Relaxed crystal structures

LuWRe (Imma), relaxed in r2SCAN:
{"group": "Imma", "cell": {"a": 5.394, "b": 5.424, "c": 7.591}, "sites": [["Lu", "4e", 0, 0.25, 0.1234], ["W", "4b", 0, 0, 0.5], ["Re", "4d", 0.25, 0.25, 0.75]]}

LuTaW4 (F-43m), relaxed in r2SCAN:
{"group": "F-43m", "cell": {"a": 7.578}, "sites": [["Lu", "4a", 0, 0, 0], ["Ta", "4c", 0.25, 0.25, 0.25], ["W", "16e", 0.6251, 0.6251, 0.6251]]}

Lu2W3Os (R-3m), relaxed in r2SCAN:
{"group": "R-3m", "cell": {"a": 5.409, "c": 13.253}, "sites": [["Lu", "6c", 0, 0, 0.3742], ["W", "9d", 0.5, 0, 0.5], ["Os", "3a", 0, 0, 0]]}

LuHfW3Re (R3m), relaxed in r2SCAN:
{"group": "R3m", "cell": {"a": 5.399, "c": 13.077}, "sites": [["Lu", "3a", 0, 0, 0.375], ["Hf", "3a", 0, 0, 0.626], ["W", "9b", 0.5, 0.5, 0.5002], ["Re", "3a", 0, 0, 0.0005]]}

LaWRe (Imma), relaxed in r2SCAN:
{"group": "Imma", "cell": {"a": 5.578, "b": 5.607, "c": 7.862}, "sites": [["La", "4e", 0, 0.25, 0.1222], ["W", "4b", 0, 0, 0.5], ["Re", "4d", 0.25, 0.25, 0.75]]}
